Relaxed surfaces of Sr2LiAs2Cu (P-6m2)

Miller indices refer to the conventional cell with roughly a = 4.3 Å, c = 8.2 Å. A slab's termination, or an adsorbate's site, needn't be the most stable one. Unless it was free, the lattice is the bulk crystal's, which may come from another functional.

A (10-12) slab (10 As, 5 Cu, 5 Li and 10 Sr atoms), relaxed in r2SCAN+rVV10 with the first 6 atoms held:
30
Lattice="4.3321 0 0 0 11.2142 0 0 0 27.482" pbc="T T F"
As 2.166 5.357 13.276
Cu 0 10.964 13.276
Sr 2.166 2.133 13.739
Sr 0 7.744 13.743
Li 0 4.52 14.206
As 2.166 10.127 14.206
As 2.166 10.387 7.835
Sr 0 1.312 7.965
Cu 0 4.428 8.007
Sr 2.166 7.208 8.258
Li 0 9.504 8.476
As 2.166 3.928 8.603
Cu 2.166 2.183 10.435
As 0 7.78 10.435
Sr 2.166 10.249 10.916
Sr 0 4.594 11.019
As 0 1.444 11.408
Li 2.166 6.994 11.42
Cu 2.166 8.499 16.014
As 0 2.809 16.105
Sr 2.166 5.226 16.483
Sr 0 10.875 16.602
As 0 7.68 16.933
Li 2.166 2.06 17.168
Cu 0 5.987 18.786
As 2.166 0.25 19.073
Sr 2.166 8.212 19.101
Sr 0 2.979 19.427
As 2.166 5.15 19.578
Li 0 11.041 20.108

A (11-24) slab (14 As, 7 Cu, 7 Li and 14 Sr atoms), relaxed in r2SCAN+rVV10:
42
Lattice="7.5034 0 0 0 12.0218 0 0 0 24.4141" pbc="T T F"
Li 1.272 10.231 7.436
Sr 0.104 7.366 7.73
As 6.388 10.607 7.67
Sr 7.331 1.477 7.793
As 1.198 4.469 7.86
Cu 6.427 4.216 8.212
Li 4.975 8.877 8.803
As 2.505 8.884 9.106
Cu 2.419 2.824 9.231
Sr 3.682 5.783 9.188
Sr 3.864 11.869 9.222
As 4.882 2.864 9.338
As 6.211 7.287 10.538
Li 1.253 7.25 10.587
Sr 0.014 10.339 10.602
As 1.241 1.287 10.723
Cu 6.256 1.315 10.771
Sr 0.025 4.273 10.904
Sr 3.743 8.794 12.082
As 2.511 5.778 12.207
Li 4.995 5.778 12.207
Cu 2.493 11.788 12.207
As 4.982 11.788 12.207
Sr 3.743 2.761 12.332
Sr 0.025 7.282 13.51
Cu 6.256 10.24 13.643
As 1.241 10.268 13.691
Sr 0.014 1.216 13.812
Li 1.253 4.305 13.827
As 6.211 4.268 13.876
As 4.882 8.691 15.076
Sr 3.682 5.772 15.227
Cu 2.419 8.731 15.183
Sr 3.864 11.708 15.192
As 2.505 2.671 15.308
Li 4.975 2.678 15.611
Cu 6.427 7.339 16.202
As 1.198 7.087 16.554
Sr 7.331 10.078 16.621
As 6.388 0.948 16.744
Sr 0.104 4.189 16.684
Li 1.272 1.324 16.978

A (10-11) slab (20 As, 10 Cu, 10 Li and 20 Sr atoms), relaxed in r2SCAN+rVV10 with the first 30 atoms held:
60
Lattice="8.6642 0 0 2.166 9.1396 0 0 0 32.5052" pbc="T T F"
As 2.166 1.233 12.548
As 6.498 1.233 12.548
Sr 2.166 7.962 12.834
Sr 6.498 7.962 12.834
As 4.332 5.546 13.118
As 8.664 5.546 13.118
Li 2.166 5.033 14.258
Li 6.498 5.033 14.258
Sr 4.332 2.617 14.542
Sr 8.664 2.617 14.542
Cu 2.166 0.206 14.828
Cu 6.498 0.206 14.828
As 2.166 8.833 15.969
As 6.498 8.833 15.969
Sr 4.332 6.422 16.255
Sr 8.664 6.422 16.255
As 2.166 4.006 16.539
As 6.498 4.006 16.539
Li 4.332 3.493 17.679
Li 8.664 3.493 17.679
Sr 2.166 1.077 17.963
Sr 6.498 1.077 17.963
Cu 2.166 7.806 18.249
Cu 6.498 7.806 18.249
As 4.332 7.293 19.39
As 8.664 7.293 19.39
Sr 2.166 4.882 19.676
Sr 6.498 4.882 19.676
As 4.332 2.466 19.96
As 8.664 2.466 19.96
Sr 8.693 5.61 7.898
Cu 2.174 3.038 8.471
Cu 6.487 3.148 8.452
Li 4.331 5.77 8.973
As 8.662 2.734 9.153
As 4.333 2.796 9.189
Sr 6.492 0.276 9.418
Sr 2.171 0.07 9.499
As 2.099 7.074 9.535
As 6.575 7.057 9.512
Li 8.665 6.584 10.836
Sr 2.235 4.282 11.211
Sr 6.43 4.284 11.219
Cu 4.329 1.741 11.437
Cu 8.667 1.746 11.433
Li 6.515 1.99 21.102
Li 2.147 1.892 21.158
Sr 2.107 8.646 21.439
Sr 6.558 8.644 21.428
Cu 4.33 6.217 21.551
Cu 8.664 6.269 21.702
As 2.194 5.693 22.741
As 6.466 5.725 22.743
Sr 4.339 3.326 22.998
Sr 8.638 3.451 23.101
As 6.516 1.104 23.419
As 2.176 0.815 23.631
Sr 4.327 7.001 24.421
Li 4.514 0.499 24.624
Li 8.518 0.534 24.623

A (10-13) slab (20 As, 10 Cu, 10 Li and 20 Sr atoms), relaxed in r2SCAN+rVV10 with the first 22 atoms held:
60
Lattice="8.6642 0 0 2.166 14.0048 0 0 0 26.563" pbc="T T F"
As 4.332 6.97 11.232
As 8.664 6.97 11.232
Li 2.166 5.965 11.977
Li 6.498 5.965 11.977
Sr 2.166 9.216 12.165
Sr 6.498 9.216 12.165
Cu 2.166 12.464 12.349
Cu 6.498 12.464 12.349
As 4.332 11.459 13.093
As 8.664 11.459 13.093
Sr 2.166 0.703 13.276
Sr 6.498 0.703 13.276
As 2.166 3.954 13.465
As 6.498 3.954 13.465
Li 4.332 2.949 14.209
Li 8.664 2.949 14.209
Sr 4.332 6.201 14.398
Sr 8.664 6.201 14.398
Cu 4.332 9.449 14.581
Cu 8.664 9.449 14.581
As 2.166 8.444 15.326
As 6.498 8.444 15.326
Sr 8.665 1.368 7.868
Cu 4.332 3.766 8.081
Cu 8.663 4.293 8.183
As 2.129 3.516 8.668
As 6.535 3.512 8.667
Sr 2.179 6.824 8.958
Sr 6.484 6.828 8.959
As 6.498 10.007 9.156
As 2.166 10.076 9.16
Li 8.673 9.048 9.589
Li 4.324 9.058 9.607
Sr 4.381 12.113 9.884
Sr 8.616 12.111 9.884
Cu 2.204 1.416 10.104
Cu 6.46 1.415 10.104
As 8.664 0.427 10.77
As 4.332 0.501 10.898
Sr 4.332 3.698 11.107
Sr 8.664 3.703 11.16
Sr 2.166 11.661 15.538
Sr 6.498 11.665 15.517
As 8.664 0.919 15.645
As 4.332 0.958 15.981
Sr 2.136 3.308 16.662
Sr 6.526 3.32 16.661
Li 4.167 13.914 16.664
Li 8.83 13.918 16.666
Cu 2.169 6.383 16.817
Cu 6.496 6.427 16.832
As 4.335 5.427 17.407
As 8.661 5.449 17.415
Sr 4.274 8.533 17.556
Sr 8.723 8.54 17.555
As 4.412 11.69 18.045
As 8.584 11.694 18.046
Sr 6.497 13.816 18.758
Li 6.498 10.81 18.933
Li 2.166 12.072 18.948
